Relaxed structures: I4/mmm Ba4As2O(001) on Fm-3m SrO(100)

5 cells of Ba4As2O(001) on 10 of SrO(100), with [120] along [01-2]; the film is strained by +0.2% and +0.2% in the plane and +0.0% along its normal. The learned potential PET-MAD placed the film on the substrate, for up to three pairs of terminations. DFT then relaxed up to 6 Å on each side of the interface, with the rest of the substrate held and the rest of the film rigid, and the same atoms of each slab alone.

The interface (30 As, 60 Ba, 85 O and 70 Sr atoms), relaxed in r2SCAN+rVV10:
245
Lattice="3.6408 10.9224 0 -10.9224 3.6408 0 0 0 56" pbc="T T F"
Sr 0 0 7.188
Sr -7.282 3.641 7.188
Sr -3.641 3.641 7.188
Sr 0 3.641 7.188
Sr -7.282 7.282 7.188
Sr -3.641 7.282 7.188
Sr 0 7.282 7.188
Sr -7.282 10.922 7.188
Sr -3.641 10.922 7.188
Sr 0 10.922 7.188
O -1.821 1.816 7.258
O -9.103 5.457 7.258
O -5.462 5.457 7.258
O -1.821 5.457 7.258
O 1.819 5.457 7.258
O -5.462 9.098 7.258
O -1.821 9.098 7.258
O 1.819 9.098 7.258
O -5.462 12.738 7.258
O -1.822 12.738 7.258
O -0.001 0.001 9.739
Sr -5.461 1.822 9.738
Sr -1.82 1.822 9.738
O -7.283 3.642 9.739
O -3.642 3.642 9.739
O -0.001 3.642 9.739
Sr -9.102 5.463 9.738
Sr -5.461 5.463 9.738
Sr -1.82 5.463 9.738
Sr 1.821 5.463 9.738
O -7.283 7.283 9.739
O -3.642 7.283 9.739
O -0.001 7.283 9.739
Sr -5.461 9.104 9.738
Sr -1.82 9.104 9.738
Sr 1.821 9.104 9.738
O -7.283 10.924 9.739
O -3.642 10.924 9.739
O -0.001 10.924 9.739
Sr -5.461 12.744 9.738
Sr 0 0 12.319
O -5.461 1.82 12.319
O -1.82 1.82 12.319
Sr -7.282 3.641 12.319
Sr -3.641 3.641 12.319
Sr 0 3.641 12.319
O -9.102 5.461 12.319
O -5.461 5.461 12.319
O -1.82 5.461 12.319
O 1.82 5.461 12.319
Sr -7.282 7.282 12.319
Sr -3.641 7.282 12.319
Sr 0 7.282 12.319
O -5.461 9.102 12.319
O -1.82 9.102 12.319
O 1.82 9.102 12.319
Sr -7.282 10.922 12.319
Sr -3.641 10.922 12.319
Sr 0 10.922 12.319
O -5.461 12.743 12.319
O 0 0 14.893
Sr -5.461 1.82 14.893
Sr -1.82 1.82 14.893
O -7.282 3.641 14.893
O -3.641 3.641 14.893
O 0 3.641 14.893
Sr -9.102 5.461 14.893
Sr -5.461 5.461 14.893
Sr -1.82 5.461 14.893
Sr 1.82 5.461 14.893
O -7.282 7.282 14.893
O -3.641 7.282 14.893
O 0 7.282 14.893
Sr -5.461 9.102 14.893
Sr -1.82 9.102 14.893
Sr 1.82 9.102 14.893
O -7.282 10.922 14.893
O -3.641 10.922 14.893
O 0 10.922 14.893
Sr -5.461 12.743 14.893
Sr 0 0 17.468
O -5.461 1.82 17.468
O -1.82 1.82 17.468
Sr -7.282 3.641 17.468
Sr -3.641 3.641 17.468
Sr 0 3.641 17.468
O -9.102 5.461 17.468
O -5.461 5.461 17.468
O -1.82 5.461 17.468
O 1.82 5.461 17.468
Sr -7.282 7.282 17.468
Sr -3.641 7.282 17.468
Sr 0 7.282 17.468
O -5.461 9.102 17.468
O -1.82 9.102 17.468
O 1.82 9.102 17.468
Sr -7.282 10.922 17.468
Sr -3.641 10.922 17.468
Sr 0 10.922 17.468
O -5.461 12.743 17.468
O -10.919 3.641 19.913
Sr 1.778 9.084 19.937
Sr -5.438 12.696 19.939
Sr -1.82 1.858 19.989
Sr -9.059 5.461 19.982
Sr 1.816 5.464 20.039
O -7.284 10.898 20.033
O -0.01 10.928 20.048
Sr -5.452 1.828 20.052
O -7.258 3.641 20.062
O -3.614 3.671 20.126
O -0.002 3.658 20.063
O -7.252 7.259 20.117
O -0.043 7.296 20.093
Sr -5.479 9.076 20.143
Sr -1.845 9.113 20.139
O -3.65 10.882 20.09
Sr -5.441 5.442 20.171
Sr -1.816 5.487 20.155
O -3.646 7.281 20.23
O 1.833 9.171 22.316
O -5.527 12.725 22.314
Sr -7.262 14.496 22.266
O -1.688 1.767 22.445
O -9.144 5.352 22.411
O 1.82 5.478 22.464
Sr -7.369 11.036 22.545
Sr 0.117 10.973 22.549
O -1.795 12.724 22.481
Sr -7.4 3.524 22.617
Sr 0.09 3.562 22.571
Sr -7.448 7.223 22.733
Sr 0.155 7.381 22.722
Sr -3.714 11.068 22.687
Sr -3.564 3.473 22.781
O -5.503 5.368 22.905
O -1.72 5.455 22.892
Sr -3.649 7.312 22.888
O -5.57 9.139 22.853
O -1.805 9.217 22.851
Ba -1.121 5.382 25.447
Ba -6.201 9.432 25.436
Ba -1.654 9.961 25.438
Ba -0.15 0.754 25.47
Ba -5.739 4.862 25.467
As -8.68 6.743 26.024
As 1.173 8.184 25.992
As -4.35 12.392 25.977
As -2.914 2.587 26.064
As -3.695 7.424 26.203
O -0.071 0.276 27.931
Ba -7.05 12.211 28.064
Ba -5.478 2.006 28.165
Ba 1.759 5.683 28.156
Ba -8.402 4.072 28.301
O -6.587 9.68 28.251
Ba 1.019 10.765 28.336
O -5.902 4.585 28.397
O -1.504 10.376 28.376
O -0.789 5.288 28.547
Ba -0.362 2.8 28.559
Ba -3.349 4.912 28.561
Ba -6.316 7.121 28.557
Ba -1.131 7.831 28.574
Ba -4.066 10.094 28.565
As -2.968 2.392 30.773
As -8.793 6.761 30.773
As -3.696 7.489 30.773
As 1.401 8.218 30.773
As -4.424 12.587 30.773
Ba -0.055 0.208 31.451
Ba -5.88 4.577 31.451
Ba -0.783 5.305 31.451
Ba -6.609 9.674 31.451
Ba -1.511 10.402 31.451
Ba -2.968 2.392 34.033
Ba -8.793 6.761 34.033
Ba -3.696 7.489 34.033
Ba 1.401 8.218 34.033
Ba -4.424 12.587 34.033
As -0.055 0.208 34.712
As -5.88 4.577 34.712
As -0.783 5.305 34.712
As -6.609 9.674 34.712
As -1.511 10.402 34.712
Ba -5.516 2.028 37.053
O -2.968 2.392 37.053
Ba -0.419 2.756 37.053
Ba -8.429 4.213 37.053
Ba -3.332 4.941 37.053
Ba 1.765 5.669 37.053
O -8.793 6.761 37.053
Ba -6.244 7.125 37.053
O -3.696 7.489 37.053
Ba -1.147 7.854 37.053
O 1.401 8.218 37.053
Ba -4.06 10.038 37.053
Ba 1.037 10.766 37.053
Ba -6.973 12.223 37.053
O -4.424 12.587 37.053
As -0.055 0.208 39.395
As -5.88 4.577 39.395
As -0.783 5.305 39.395
As -6.609 9.674 39.395
As -1.511 10.402 39.395
Ba -2.968 2.392 40.073
Ba -8.793 6.761 40.073
Ba -3.696 7.489 40.073
Ba 1.401 8.218 40.073
Ba -4.424 12.587 40.073
Ba -0.055 0.208 42.655
Ba -5.88 4.577 42.655
Ba -0.783 5.305 42.655
Ba -6.609 9.674 42.655
Ba -1.511 10.402 42.655
As -2.968 2.392 43.334
As -8.793 6.761 43.334
As -3.696 7.489 43.334
As 1.401 8.218 43.334
As -4.424 12.587 43.334
Ba -5.516 2.03 45.812
Ba -0.418 2.758 45.812
Ba -8.423 4.215 45.814
Ba -3.326 4.943 45.814
Ba 1.771 5.672 45.814
Ba -6.244 7.127 45.812
Ba -1.147 7.855 45.812
Ba -4.054 10.041 45.814
Ba 1.043 10.769 45.814
Ba -6.972 12.224 45.812
O -0.047 0.211 46.212
O -5.872 4.58 46.212
O -0.775 5.308 46.212
O -6.601 9.677 46.212
O -1.503 10.405 46.212
As -2.963 2.388 48.05
As -8.788 6.756 48.05
As -3.691 7.485 48.05
As 1.406 8.213 48.05
As -4.42 12.582 48.05
Ba -0.051 0.22 48.782
Ba -5.877 4.589 48.782
Ba -0.779 5.317 48.782
Ba -6.605 9.686 48.782
Ba -1.508 10.414 48.782

The strained slab of I4/mmm Ba4As2O(001) alone (30 As, 60 Ba and 15 O atoms), relaxed in r2SCAN+rVV10:
105
Lattice="3.6408 10.9224 0 -10.9224 3.6408 0 0 0 38.4" pbc="T T F"
Ba -0.053 0.203 7.526
Ba -5.881 4.56 7.523
Ba -0.77 5.298 7.524
Ba -6.61 9.672 7.524
Ba -1.503 10.396 7.525
As -2.968 2.375 8.204
As -8.796 6.749 8.203
As -3.694 7.477 8.204
As 1.403 8.202 8.204
As -4.423 12.576 8.204
O -0.053 0.197 10.079
O -5.879 4.564 10.075
O -0.779 5.294 10.077
O -6.607 9.664 10.076
O -1.508 10.391 10.077
Ba -5.516 2.018 10.449
Ba -0.423 2.746 10.447
Ba -8.429 4.204 10.446
Ba -3.331 4.932 10.438
Ba -6.244 7.114 10.438
Ba -1.148 7.842 10.444
Ba -4.058 10.027 10.441
Ba 1.039 10.753 10.446
Ba -6.971 12.212 10.447
Ba 1.768 5.657 10.451
As -2.965 2.379 12.924
As -8.791 6.748 12.924
As -3.694 7.476 12.924
As 1.404 8.205 12.924
As -4.422 12.573 12.924
Ba -0.053 0.195 13.603
Ba -5.878 4.564 13.603
Ba -0.781 5.292 13.603
Ba -6.606 9.661 13.603
Ba -1.509 10.389 13.603
Ba -2.965 2.379 16.185
Ba -8.791 6.748 16.185
Ba -3.694 7.476 16.185
Ba 1.404 8.205 16.185
Ba -4.422 12.573 16.185
As -0.053 0.195 16.863
As -5.878 4.564 16.863
As -0.781 5.292 16.863
As -6.606 9.661 16.863
As -1.509 10.389 16.863
Ba -5.514 2.015 19.205
O -2.965 2.379 19.205
Ba -0.417 2.743 19.205
Ba -8.427 4.2 19.205
Ba -3.329 4.928 19.205
Ba 1.768 5.656 19.205
O -8.791 6.748 19.205
Ba -6.242 7.112 19.205
O -3.694 7.476 19.205
Ba -1.145 7.84 19.205
O 1.404 8.205 19.205
Ba -4.058 10.025 19.205
Ba 1.04 10.753 19.205
Ba -6.97 12.209 19.205
O -4.422 12.573 19.205
As -0.053 0.195 21.546
As -5.878 4.564 21.546
As -0.781 5.292 21.546
As -6.606 9.661 21.546
As -1.509 10.389 21.546
Ba -2.965 2.379 22.225
Ba -8.791 6.748 22.225
Ba -3.694 7.476 22.225
Ba 1.404 8.205 22.225
Ba -4.422 12.573 22.225
Ba -0.053 0.195 24.807
Ba -5.878 4.564 24.807
Ba -0.781 5.292 24.807
Ba -6.606 9.661 24.807
Ba -1.509 10.389 24.807
As -2.965 2.379 25.485
As -8.791 6.748 25.485
As -3.694 7.476 25.485
As 1.404 8.205 25.485
As -4.422 12.573 25.485
Ba -5.513 2.017 27.963
Ba -0.416 2.745 27.963
Ba -8.421 4.202 27.965
Ba -3.324 4.93 27.965
Ba 1.773 5.659 27.965
Ba -6.241 7.114 27.963
Ba -1.144 7.842 27.963
Ba -4.052 10.027 27.965
Ba 1.045 10.756 27.965
Ba -6.969 12.211 27.963
O -0.045 0.198 28.364
O -5.87 4.567 28.364
O -0.773 5.295 28.364
O -6.598 9.664 28.364
O -1.501 10.392 28.364
As -2.961 2.374 30.202
As -8.786 6.743 30.202
As -3.689 7.471 30.202
As 1.408 8.2 30.202
As -4.417 12.569 30.202
Ba -0.049 0.206 30.933
Ba -5.874 4.575 30.933
Ba -0.777 5.304 30.933
Ba -6.602 9.673 30.933
Ba -1.505 10.401 30.933
